Relaxed structures from a DFT study of Sc in place of Hf at the 180° domain wall on (010) in polar orthorhombic (Pca21) Hf0.5Zr0.5O2

They can include metastable forms and reference structures, such as a clean host or a free molecule. Learned potentials proposed many of the starting structures, and made any amorphous part.

The defect with the wall at one place (Hf27O112ScZr28, charge -1), relaxed in r2SCAN+rVV10:
168
Lattice="5.0629 5.2509 0 -5.0629 5.2509 0 0.001 0.0001 35.2089" pbc="T T T"
O -1.282 1.375 0.228
O -3.829 6.501 0.232
O 1.234 6.502 0.231
O -1.282 6.627 0.228
Hf 0.014 2.802 1.148
Hf 0.014 8.054 1.148
Zr -2.519 5.075 1.154
Zr 2.545 5.075 1.153
O 1.892 3.272 2.115
O -0.63 4.556 2.143
O 1.892 8.523 2.115
O -0.63 9.807 2.142
O -0.613 1.933 2.885
O -3.157 5.899 2.91
O 1.905 5.899 2.909
O -0.613 7.183 2.885
Zr -2.493 7.705 3.849
Zr 2.57 7.705 3.849
Hf 0.039 0.172 3.856
Hf 0.039 5.423 3.856
O -1.221 3.86 4.819
O -3.767 4.014 4.817
O 1.296 4.014 4.817
O -1.221 9.111 4.819
O 1.298 1.389 5.237
O -1.218 6.485 5.234
O 3.845 6.485 5.234
O 1.298 6.64 5.236
Hf 0.038 2.798 6.189
Zr -2.494 5.081 6.196
Zr 2.57 5.081 6.196
Hf 0.038 8.049 6.189
O 1.904 3.275 7.144
O 1.904 8.527 7.144
O -0.615 4.558 7.169
O -0.615 9.809 7.168
O -0.628 1.933 7.911
O -3.169 5.898 7.939
O 1.894 5.898 7.939
O -0.628 7.184 7.911
Hf 0.015 0.18 8.896
Hf 0.015 5.431 8.897
Zr -2.518 7.703 8.892
Zr 2.545 7.703 8.892
O 1.235 3.88 9.822
O -1.28 4.003 9.825
O 3.783 4.003 9.824
O 1.235 9.131 9.822
O 1.266 1.374 10.267
O -1.25 6.509 10.27
O 3.813 6.509 10.27
O 1.266 6.625 10.267
Hf -0.026 2.805 11.213
Zr -2.556 5.077 11.22
Zr 2.507 5.077 11.22
Hf -0.026 8.056 11.213
O -1.903 3.273 12.155
O 0.62 4.56 12.183
O -1.903 8.524 12.155
O 0.619 9.812 12.183
O 0.613 1.929 12.922
O -1.905 5.907 12.946
O 3.158 5.906 12.946
O 0.614 7.18 12.921
Hf -0.043 0.172 13.921
Hf -0.043 5.424 13.919
Zr -2.575 7.711 13.915
Zr 2.488 7.71 13.915
O 1.206 3.855 14.867
O -1.31 4.024 14.863
O 3.752 4.023 14.864
O 1.207 9.105 14.864
O -1.295 1.397 15.273
O -3.841 6.481 15.268
O 1.222 6.48 15.269
O -1.294 6.649 15.271
Hf -0.039 2.797 16.26
Zr -2.57 5.087 16.267
Zr 2.49 5.085 16.27
Hf -0.039 8.045 16.261
O -1.879 3.292 17.209
O 0.642 4.543 17.241
O -1.876 8.542 17.211
O 0.642 9.795 17.231
O 0.659 1.908 17.928
O 0.659 7.158 17.933
O -1.86 5.925 17.956
O 3.201 5.924 17.959
Hf -0.025 0.169 18.959
Hf -0.03 5.421 18.974
Zr -2.556 7.714 18.962
Zr 2.507 7.715 18.961
O 1.219 3.851 19.905
O -1.303 4.028 19.906
O 3.769 4.028 19.9
O 1.219 9.103 19.886
O -1.276 1.397 20.306
O -3.825 6.48 20.292
O 1.238 6.488 20.31
O -1.281 6.652 20.305
Hf -0.019 2.788 21.308
Zr -2.579 5.079 21.322
Zr 2.509 5.088 21.314
Hf -0.025 8.065 21.306
O -1.872 8.539 22.242
O -1.855 3.288 22.254
O 0.648 4.553 22.264
O 0.67 9.786 22.255
O 0.693 1.925 22.968
O -1.84 5.915 23.009
O 3.155 5.926 23.006
O 0.648 7.173 22.995
Sc -0.034 0.176 23.973
Hf -0.006 5.421 23.984
Zr -2.553 7.694 23.984
Zr 2.523 7.699 23.988
O 1.244 3.868 24.94
O -1.262 4.011 24.945
O 3.788 3.99 24.954
O 1.269 9.08 24.984
O -1.29 1.396 25.374
O -3.809 6.513 25.385
O 1.238 6.47 25.357
O -1.268 6.624 25.357
Hf -0.008 2.781 26.293
Zr -2.565 5.081 26.289
Zr 2.541 5.076 26.287
Hf -0.015 8.052 26.286
O -1.85 3.295 27.303
O 0.675 4.529 27.319
O -1.854 8.541 27.303
O 0.657 9.787 27.329
O 0.639 1.92 28.041
O 0.648 7.167 28.023
O -1.879 5.908 28.05
O 3.191 5.907 28.054
Hf -0.033 0.168 29.003
Hf -0.032 5.415 28.984
Zr -2.565 7.704 28.989
Zr 2.5 7.704 28.982
O 1.232 3.852 29.992
O -1.283 4.017 29.989
O 3.777 4.016 29.991
O 1.232 9.102 29.991
O -1.305 1.392 30.4
O -3.85 6.476 30.402
O 1.21 6.474 30.393
O -1.304 6.643 30.396
Hf -0.036 2.794 31.334
Zr -2.565 5.079 31.338
Zr 2.493 5.081 31.338
Hf -0.036 8.043 31.333
O -1.898 3.277 32.315
O 0.619 4.549 32.34
O -1.899 8.527 32.315
O 0.62 9.799 32.34
O 0.62 1.933 33.08
O -1.901 5.894 33.106
O 3.161 5.893 33.107
O 0.622 7.182 33.078
Hf -0.025 0.176 34.04
Hf -0.025 5.428 34.042
Zr -2.555 7.699 34.033
Zr 2.509 7.698 34.034
O -1.25 3.882 34.992
O -3.797 3.995 34.995
O 1.266 3.995 34.995
O -1.25 9.133 34.992

The defect with the wall at one place (Hf27O112ScZr28, charge -1), relaxed in r2SCAN+rVV10:
168
Lattice="5.0629 5.2509 0 -5.0629 5.2509 0 0.001 0.0001 35.2089" pbc="T T T"
O -1.204 1.372 0.216
O -3.752 6.507 0.219
O 1.311 6.507 0.219
O -1.204 6.623 0.216
Hf 0.088 2.804 1.163
Zr -2.446 5.075 1.17
Zr 2.618 5.075 1.17
Hf 0.088 8.055 1.163
O -3.098 3.271 2.104
O 1.965 3.271 2.104
O -0.558 4.559 2.132
O -0.557 9.811 2.132
O -0.551 1.928 2.871
O -3.096 5.904 2.896
O 1.966 5.905 2.896
O -0.552 7.179 2.871
Hf 0.104 0.17 3.871
Hf 0.104 5.422 3.869
Zr -2.427 7.709 3.865
Zr 2.636 7.709 3.865
O -1.146 3.854 4.816
O -3.692 4.021 4.813
O 1.37 4.022 4.812
O -1.146 9.104 4.813
O -1.162 1.229 5.217
O -1.161 6.479 5.218
O -3.708 6.647 5.222
O 1.355 6.647 5.22
Hf 0.1 2.797 6.209
Zr -2.429 5.085 6.22
Zr 2.631 5.086 6.217
Hf 0.1 8.044 6.21
O -3.125 3.29 7.16
O 1.94 3.29 7.158
O -0.58 4.543 7.189
O -0.58 9.795 7.179
O -0.597 1.908 7.878
O -3.139 5.923 7.909
O 1.922 5.924 7.906
O -0.597 7.158 7.882
Hf 0.086 0.168 8.908
Hf 0.091 5.421 8.924
Zr -2.446 7.714 8.911
Zr 2.617 7.713 8.912
O -3.708 4.028 9.85
O -1.158 9.102 9.835
O -1.158 3.85 9.854
O 1.364 4.028 9.855
O -1.178 1.228 10.241
O 1.336 1.397 10.255
O -1.177 6.487 10.259
O 1.341 6.652 10.254
Hf 0.08 2.788 11.258
Zr -2.449 5.088 11.263
Zr 2.64 5.079 11.271
Hf 0.087 8.065 11.256
O -3.13 3.288 12.192
O 1.916 3.288 12.203
O -0.587 4.553 12.214
O -0.61 9.787 12.205
O -0.632 1.925 12.916
O -0.587 7.173 12.943
O -3.094 5.926 12.955
O 1.901 5.914 12.958
Sc 0.094 0.176 13.922
Hf 0.067 5.421 13.933
Zr -2.462 7.698 13.936
Zr 2.614 7.695 13.934
O -1.184 3.868 14.889
O -3.728 3.99 14.903
O 1.323 4.011 14.894
O -1.209 9.08 14.934
O -1.193 1.263 15.334
O -1.177 6.47 15.306
O -3.713 6.647 15.323
O 1.33 6.624 15.307
Hf 0.07 2.781 16.242
Zr -2.479 5.076 16.238
Zr 2.626 5.082 16.238
Hf 0.076 8.052 16.235
O -3.148 3.29 17.253
O 1.91 3.296 17.254
O -0.613 4.529 17.269
O -0.596 9.788 17.28
O -0.578 1.92 17.989
O -3.128 5.907 18.004
O 1.941 5.908 17.999
O -0.586 7.167 17.972
Hf 0.096 5.415 18.933
Zr -2.436 7.705 18.932
Zr 2.628 7.704 18.939
Hf 0.097 0.168 18.953
O -1.168 3.851 19.941
O -3.713 4.016 19.94
O 1.347 4.018 19.939
O -1.168 9.102 19.941
O -1.146 6.473 20.342
O -3.694 6.643 20.349
O 1.368 6.643 20.345
O -1.149 1.225 20.351
Hf 0.1 2.794 21.283
Zr -2.428 5.081 21.288
Zr 2.63 5.079 21.288
Hf 0.1 8.042 21.282
O -3.1 3.276 22.264
O 1.963 3.276 22.265
O -0.555 4.549 22.29
O -0.556 9.799 22.289
O -0.556 1.932 23.029
O -0.558 7.182 23.028
O -3.097 5.892 23.056
O 1.965 5.893 23.056
Hf 0.089 0.175 23.989
Hf 0.089 5.427 23.991
Zr -2.444 7.698 23.984
Zr 2.619 7.699 23.983
O 1.314 3.881 24.942
O -1.201 3.994 24.944
O 1.314 9.132 24.941
O -1.201 9.244 24.944
O -1.171 1.249 25.389
O -1.171 6.501 25.39
O -3.718 6.625 25.387
O 1.345 6.625 25.386
Hf 0.049 2.801 26.307
Zr -2.481 5.074 26.312
Zr 2.582 5.074 26.312
Hf 0.049 8.053 26.307
O -1.829 3.27 27.273
O -4.37 4.554 27.301
O 0.693 4.554 27.301
O -1.829 8.521 27.273
O 0.677 1.931 28.043
O 0.677 7.182 28.043
O -1.843 5.897 28.068
O 3.221 5.897 28.068
Hf 0.024 0.171 29.015
Hf 0.024 5.422 29.015
Zr -2.507 7.703 29.008
Zr 2.556 7.703 29.008
O 1.283 3.858 29.978
O -1.233 4.012 29.975
O 3.83 4.012 29.975
O 1.284 9.109 29.978
O -1.235 1.387 30.394
O -3.782 6.483 30.392
O 1.282 6.483 30.392
O -1.235 6.638 30.395
Hf 0.025 2.797 31.348
Hf 0.025 8.047 31.348
Zr -2.506 5.079 31.355
Zr 2.556 5.079 31.355
O -1.841 3.273 32.302
O -4.386 4.556 32.327
O 0.677 4.556 32.327
O -1.842 8.524 32.302
O 0.691 1.932 33.069
O -1.831 5.896 33.097
O 3.232 5.896 33.097
O 0.691 7.183 33.069
Hf 0.048 0.178 34.056
Hf 0.047 5.429 34.056
Zr -2.482 7.701 34.05
Zr 2.581 7.7 34.05
O -1.173 3.878 34.98
O -3.72 4.001 34.983
O 1.343 4.001 34.983
O -1.173 9.129 34.98

The defect with the wall at one place (Hf27O112ScZr28, charge -1), relaxed in r2SCAN+rVV10:
168
Lattice="5.0629 5.2509 0 -5.0629 5.2509 0 0.001 0.0001 35.2089" pbc="T T T"
O -1.277 1.372 0.224
O -3.824 6.503 0.227
O 1.239 6.503 0.227
O -1.277 6.623 0.224
Hf 0.018 2.802 1.157
Zr -2.516 5.074 1.163
Zr 2.547 5.073 1.163
Hf 0.017 8.053 1.158
O 1.896 3.269 2.111
O -0.626 4.557 2.139
O 1.896 8.52 2.111
O -0.626 9.808 2.138
O -0.615 1.929 2.881
O -3.159 5.9 2.905
O 1.904 5.9 2.905
O -0.615 7.18 2.881
Hf 0.038 0.171 3.865
Hf 0.038 5.421 3.865
Zr -2.493 7.705 3.859
Zr 2.569 7.705 3.859
O -1.217 3.857 4.815
O -3.763 4.014 4.812
O 1.3 4.013 4.813
O -1.216 9.109 4.815
O 1.294 1.387 5.232
O -1.222 6.484 5.23
O 3.841 6.484 5.23
O 1.294 6.638 5.232
Hf 0.039 2.797 6.199
Zr -2.493 5.079 6.207
Zr 2.57 5.079 6.207
Hf 0.039 8.049 6.199
O 1.905 3.273 7.14
O 1.906 8.523 7.139
O -0.613 4.559 7.164
O -0.613 9.81 7.165
O -0.633 1.93 7.907
O -3.174 5.899 7.934
O 1.889 5.899 7.934
O -0.633 7.181 7.906
Hf 0.012 0.178 8.907
Hf 0.012 5.43 8.905
Zr -2.521 7.703 8.902
Zr 2.542 7.702 8.902
O 1.231 3.878 9.819
O -1.285 4.004 9.82
O 3.777 4.003 9.821
O 1.231 9.128 9.817
O 1.261 1.372 10.263
O -1.254 6.511 10.266
O 3.808 6.51 10.268
O 1.261 6.621 10.264
Hf -0.028 2.807 11.223
Zr -2.557 5.077 11.23
Zr 2.504 5.075 11.232
Hf -0.028 8.055 11.223
O -1.906 3.27 12.15
O 0.616 4.563 12.182
O -1.904 8.521 12.151
O 0.616 9.815 12.173
O 0.62 1.928 12.918
O -1.897 5.906 12.943
O 3.164 5.905 12.947
O 0.621 7.177 12.921
Hf -0.032 0.172 13.924
Hf -0.037 5.425 13.939
Zr -2.563 7.709 13.927
Zr 2.5 7.71 13.926
O 1.217 9.11 14.843
O 1.217 3.858 14.862
O -1.304 4.019 14.862
O 3.767 4.019 14.857
O -1.279 1.392 15.275
O -3.827 6.484 15.259
O 1.235 6.492 15.278
O -1.284 6.646 15.273
Hf -0.021 2.789 16.268
Zr -2.58 5.077 16.282
Zr 2.508 5.087 16.274
Hf -0.027 8.066 16.268
O -1.86 3.286 17.211
O 0.643 4.555 17.222
O -1.876 8.537 17.201
O 0.666 9.789 17.213
O 0.687 1.928 17.931
O -1.847 5.912 17.972
O 3.148 5.923 17.969
O 0.642 7.176 17.958
Sc -0.035 0.176 18.934
Hf -0.008 5.421 18.945
Zr -2.554 7.694 18.945
Zr 2.522 7.698 18.948
O 1.245 3.868 19.9
O -1.262 4.01 19.905
O 3.789 3.989 19.915
O 1.269 9.08 19.945
O -1.288 1.396 20.334
O -3.808 6.513 20.345
O 1.239 6.47 20.317
O -1.268 6.624 20.319
Zr -2.564 5.081 21.249
Zr 2.542 5.076 21.248
Hf -0.014 8.051 21.246
Hf -0.007 2.78 21.253
O -1.844 3.297 22.267
O 0.68 4.526 22.283
O -1.848 8.542 22.267
O 0.664 9.784 22.294
O 0.642 1.918 22.999
O -1.875 5.909 23.009
O 3.194 5.907 23.013
O 0.651 7.164 22.982
Hf -0.033 5.413 23.944
Zr -2.565 7.704 23.949
Zr 2.499 7.705 23.942
Hf -0.034 0.166 23.963
O 1.231 3.845 24.959
O -1.284 4.021 24.957
O 3.777 4.021 24.959
O 1.232 9.095 24.959
O 1.21 6.464 25.35
O -1.305 1.399 25.357
O -3.85 6.467 25.359
O -1.304 6.65 25.353
Hf -0.032 2.788 26.298
Zr -2.562 5.082 26.303
Zr 2.496 5.084 26.303
Hf -0.032 8.036 26.297
O -1.865 3.293 27.302
O 0.654 4.527 27.329
O -1.865 8.543 27.302
O 0.655 9.778 27.328
O 0.642 1.91 28.022
O -1.877 5.912 28.047
O 3.185 5.911 28.047
O 0.644 7.16 28.02
Hf -0.04 0.164 29.003
Hf -0.04 5.415 29.005
Zr -2.572 7.706 28.995
Zr 2.492 7.705 28.996
O 1.22 3.848 29.99
O -1.297 4.018 29.987
O 3.766 4.018 29.987
O 1.22 9.099 29.99
O -1.308 1.392 30.394
O -3.855 6.474 30.392
O 1.208 6.474 30.392
O -1.308 6.643 30.394
Hf -0.043 2.792 31.343
Zr -2.575 5.079 31.349
Zr 2.488 5.079 31.349
Hf -0.043 8.043 31.343
O -1.905 3.275 32.312
O 3.158 3.275 32.312
O 0.614 4.55 32.337
O 0.614 9.801 32.337
O 0.623 1.929 33.075
O -1.899 5.894 33.103
O 3.163 5.894 33.103
O 0.623 7.18 33.075
Zr -2.553 7.698 34.044
Zr 2.51 7.699 34.044
Hf -0.023 0.176 34.05
Hf -0.023 5.427 34.05
O -1.246 3.879 34.988
O -3.793 3.996 34.991
O 1.27 3.996 34.991
O -1.246 9.13 34.988

The defect with the wall at one place (Hf27O112ScZr28, charge -1), relaxed in r2SCAN+rVV10:
168
Lattice="5.0629 5.2509 0 -5.0629 5.2509 0 0.001 0.0001 35.2089" pbc="T T T"
O -1.273 1.372 0.224
O -3.821 6.503 0.227
O 1.242 6.503 0.227
O -1.273 6.623 0.224
Hf 0.022 2.801 1.157
Zr -2.511 5.073 1.163
Zr 2.552 5.073 1.163
Hf 0.022 8.053 1.157
O 1.899 3.27 2.113
O -0.623 4.555 2.141
O 1.899 8.521 2.113
O -0.623 9.806 2.141
O -0.609 1.927 2.879
O -3.153 5.9 2.904
O 1.91 5.9 2.904
O -0.609 7.178 2.879
Hf 0.048 0.169 3.865
Hf 0.048 5.42 3.865
Zr -2.483 7.706 3.858
Zr 2.58 7.706 3.858
O -1.205 3.852 4.822
O -3.751 4.019 4.821
O 1.312 4.019 4.821
O -1.205 9.103 4.823
O 1.305 1.394 5.229
O -1.211 6.477 5.226
O 3.852 6.477 5.226
O 1.305 6.645 5.229
Hf 0.047 2.793 6.203
Zr -2.484 5.082 6.211
Zr 2.579 5.082 6.211
Hf 0.048 8.044 6.203
O 1.889 3.288 7.166
O -0.631 4.54 7.191
O 1.889 8.539 7.165
O -0.631 9.791 7.191
O -0.639 1.909 7.889
O -3.182 5.919 7.915
O 1.881 5.919 7.915
O -0.639 7.16 7.889
Hf 0.043 0.167 8.91
Hf 0.044 5.418 8.909
Zr -2.487 7.711 8.904
Zr 2.576 7.71 8.905
O -1.202 3.851 9.854
O -3.749 4.023 9.851
O 1.314 4.024 9.852
O -1.203 9.102 9.854
O 1.3 1.393 10.259
O -1.215 6.481 10.258
O 3.847 6.481 10.259
O 1.3 6.642 10.261
Hf 0.051 2.8 11.248
Hf 0.05 8.049 11.247
Zr -2.481 5.08 11.256
Zr 2.58 5.081 11.259
O -3.147 3.27 12.173
O 1.915 3.273 12.177
O -0.605 4.561 12.206
O -0.605 9.811 12.2
O -0.633 1.927 12.939
O -0.63 7.177 12.941
O -3.174 5.905 12.963
O 1.89 5.901 12.975
Hf 0.018 0.18 13.95
Zr 2.548 7.704 13.949
Hf 0.013 5.43 13.963
Zr -2.512 7.703 13.952
O 1.238 9.13 14.835
O 1.236 3.878 14.856
O -1.284 4.003 14.861
O 3.787 4.005 14.855
O 1.265 1.37 15.293
O -1.255 6.512 15.306
O 3.814 6.513 15.307
O 1.265 6.628 15.31
Hf -0.016 2.797 16.273
Zr -2.567 5.069 16.281
Zr 2.513 5.079 16.277
Hf -0.02 8.078 16.271
O -1.891 3.269 17.193
O 0.613 4.575 17.204
O -1.905 8.518 17.182
O 0.639 9.81 17.194
O 0.646 1.95 17.961
O -1.883 5.897 17.996
O 3.106 5.906 17.994
O 0.604 7.195 17.983
Sc -0.046 0.18 18.938
Hf -0.018 5.426 18.948
Zr -2.566 7.691 18.949
Zr 2.512 7.696 18.954
O 1.237 3.876 19.898
O -1.269 4.005 19.901
O 3.781 3.984 19.912
O 1.262 9.087 19.943
O -1.295 1.393 20.34
O 1.232 6.475 20.325
O -1.274 6.62 20.326
O -3.814 6.517 20.352
Zr -2.569 5.081 21.25
Zr 2.535 5.076 21.248
Hf -0.02 8.053 21.247
Hf -0.013 2.782 21.253
O -1.853 3.297 22.265
O 0.671 4.528 22.281
O -1.857 8.543 22.266
O 0.654 9.786 22.293
O 0.633 1.921 23.001
O -1.884 5.908 23.012
O 3.184 5.907 23.015
O 0.642 7.167 22.984
Hf -0.039 5.415 23.945
Zr -2.571 7.704 23.95
Zr 2.493 7.705 23.943
Hf -0.04 0.167 23.964
O 1.227 3.847 24.959
O -1.288 4.021 24.957
O 3.772 4.02 24.959
O 1.227 9.097 24.959
O -1.31 1.399 25.358
O -3.855 6.468 25.36
O 1.205 6.465 25.351
O -1.309 6.65 25.354
Hf -0.036 2.789 26.298
Zr -2.566 5.082 26.303
Zr 2.492 5.084 26.303
Hf -0.036 8.037 26.298
O -1.869 3.293 27.302
O 0.65 4.528 27.328
O -1.869 8.543 27.301
O 0.651 9.778 27.328
O 0.639 1.912 28.023
O -1.88 5.912 28.047
O 3.182 5.911 28.048
O 0.641 7.161 28.02
Hf -0.041 0.164 29.003
Hf -0.041 5.416 29.005
Zr -2.573 7.706 28.995
Zr 2.49 7.705 28.996
O 1.219 3.849 29.99
O -1.297 4.018 29.987
O 3.766 4.018 29.987
O 1.219 9.099 29.99
O -1.308 1.392 30.394
O -3.855 6.474 30.392
O 1.208 6.475 30.392
O -1.308 6.643 30.394
Hf -0.043 2.792 31.343
Zr -2.575 5.08 31.349
Zr 2.488 5.079 31.349
Hf -0.043 8.043 31.343
O -1.904 3.275 32.312
O 3.159 3.275 32.312
O 0.615 4.55 32.337
O 0.615 9.801 32.337
O 0.625 1.93 33.075
O -1.897 5.894 33.103
O 3.166 5.894 33.103
O 0.625 7.181 33.075
Zr -2.55 7.698 34.044
Zr 2.513 7.698 34.044
Hf -0.02 0.176 34.051
Hf -0.02 5.427 34.05
O -1.242 3.879 34.989
O -3.789 3.996 34.991
O 1.274 3.996 34.991
O -1.242 9.13 34.989

The defect with the wall at one place (Hf27O112ScZr28, charge -1), relaxed in r2SCAN+rVV10:
168
Lattice="5.0629 5.2509 0 -5.0629 5.2509 0 0.001 0.0001 35.2089" pbc="T T T"
O -1.221 1.373 0.22
O -3.768 6.503 0.223
O 1.295 6.503 0.223
O -1.22 6.624 0.22
Hf 0.075 2.803 1.153
Zr -2.458 5.074 1.159
Zr 2.605 5.074 1.159
Hf 0.075 8.054 1.153
O -3.11 3.271 2.109
O 1.953 3.271 2.109
O -0.569 4.556 2.137
O -0.569 9.807 2.137
O -0.555 1.928 2.874
O -3.099 5.902 2.899
O 1.964 5.902 2.899
O -0.555 7.179 2.874
Hf 0.103 0.17 3.86
Hf 0.104 5.421 3.86
Zr -2.427 7.707 3.854
Zr 2.636 7.707 3.854
O -1.149 3.853 4.819
O -3.696 4.021 4.816
O 1.367 4.02 4.817
O -1.149 9.104 4.818
O -1.156 1.227 5.221
O -1.156 6.477 5.221
O -3.702 6.647 5.223
O 1.36 6.647 5.223
Hf 0.103 2.794 6.198
Zr -2.428 5.084 6.206
Zr 2.635 5.084 6.207
Hf 0.103 8.045 6.199
O -3.12 3.29 7.162
O 1.943 3.291 7.162
O -0.578 4.539 7.189
O -0.577 9.791 7.189
O -0.582 1.908 7.882
O -3.125 5.921 7.909
O 1.937 5.922 7.908
O -0.583 7.159 7.882
Hf 0.104 0.167 8.904
Hf 0.104 5.418 8.903
Zr -2.427 7.713 8.899
Zr 2.637 7.714 8.898
O -1.141 3.847 9.857
O -3.687 4.029 9.854
O 1.376 4.03 9.853
O -1.141 9.096 9.854
O -1.156 1.225 10.248
O -1.156 6.475 10.249
O -3.702 6.651 10.252
O 1.36 6.652 10.251
Hf 0.108 2.797 11.247
Hf 0.107 8.045 11.247
Zr -2.422 5.085 11.256
Zr 2.639 5.086 11.255
O -3.115 3.288 12.196
O 1.95 3.288 12.194
O -0.571 4.544 12.227
O -0.57 9.797 12.216
O -0.588 1.907 12.915
O -3.132 5.923 12.946
O 1.931 5.924 12.944
O -0.59 7.157 12.918
Hf 0.095 0.168 13.946
Zr -2.438 7.712 13.947
Zr 2.627 7.714 13.948
Hf 0.099 5.421 13.96
O -1.149 3.855 14.887
O -3.697 4.022 14.88
O 1.373 4.022 14.883
O -1.148 9.106 14.863
O -1.165 1.236 15.282
O -1.165 6.493 15.299
O -3.714 6.64 15.296
O 1.355 6.644 15.294
Hf 0.096 2.792 16.292
Zr -2.433 5.085 16.299
Zr 2.654 5.073 16.297
Hf 0.103 8.07 16.288
O -3.094 3.275 17.21
O 1.959 3.271 17.212
O -0.546 4.57 17.228
O -0.567 9.807 17.21
O -0.591 1.944 17.973
O -3.058 5.911 18.013
O 1.94 5.897 18.008
O -0.553 7.188 17.993
Sc 0.093 0.175 18.956
Hf 0.074 5.432 18.967
Zr -2.457 7.696 18.97
Zr 2.623 7.679 18.967
O 1.302 3.885 19.89
O -1.204 3.997 19.9
O 1.33 9.102 19.923
O -1.214 9.227 19.915
O 1.325 6.599 20.346
O -1.197 1.276 20.374
O -1.18 6.5 20.352
O -3.716 6.633 20.369
Zr -2.508 5.072 21.248
Hf 0.045 8.062 21.246
Hf 0.04 2.789 21.255
Zr 2.595 5.071 21.251
O -1.828 3.281 22.247
O -4.374 4.548 22.275
O 0.701 4.541 22.266
O -1.821 8.529 22.252
O 0.661 1.932 23.016
O -1.857 5.894 23.029
O 3.21 5.893 23.037
O 0.668 7.18 23.004
Hf 0.008 5.418 23.947
Zr -2.522 7.699 23.95
Zr 2.54 7.7 23.946
Hf 0.007 0.169 23.965
O 1.277 3.852 24.953
O -1.239 4.013 24.951
O 3.823 4.013 24.955
O 1.277 9.103 24.953
O -1.258 1.394 25.363
O -3.804 6.471 25.362
O 1.257 6.47 25.355
O -1.257 6.645 25.358
Hf 0.015 2.789 26.295
Zr -2.515 5.081 26.3
Zr 2.543 5.082 26.301
Hf 0.015 8.038 26.295
O -1.822 3.291 27.297
O -4.364 4.529 27.323
O 0.698 4.53 27.324
O -1.822 8.542 27.297
O 0.686 1.914 28.022
O -1.833 5.91 28.047
O 3.229 5.909 28.047
O 0.687 7.163 28.02
Hf 0.009 0.165 29.001
Hf 0.009 5.416 29.002
Zr -2.524 7.705 28.993
Zr 2.54 7.705 28.994
O 1.27 3.85 29.987
O -1.247 4.017 29.984
O 3.816 4.017 29.984
O 1.27 9.1 29.987
O -1.257 1.392 30.392
O -3.804 6.475 30.39
O 1.259 6.475 30.39
O -1.257 6.643 30.392
Hf 0.008 2.793 31.34
Zr -2.524 5.08 31.346
Zr 2.539 5.08 31.346
Hf 0.008 8.044 31.34
O -1.853 3.275 32.309
O 0.665 4.551 32.333
O -1.853 8.526 32.309
O 0.666 9.802 32.333
O 0.676 1.931 33.071
O -1.846 5.894 33.1
O 3.217 5.894 33.1
O 0.676 7.182 33.071
Hf 0.032 0.177 34.047
Hf 0.032 5.428 34.047
Zr -2.498 7.699 34.041
Zr 2.565 7.699 34.041
O -1.189 3.879 34.985
O -3.736 3.997 34.988
O 1.326 3.997 34.988
O -1.189 9.13 34.985
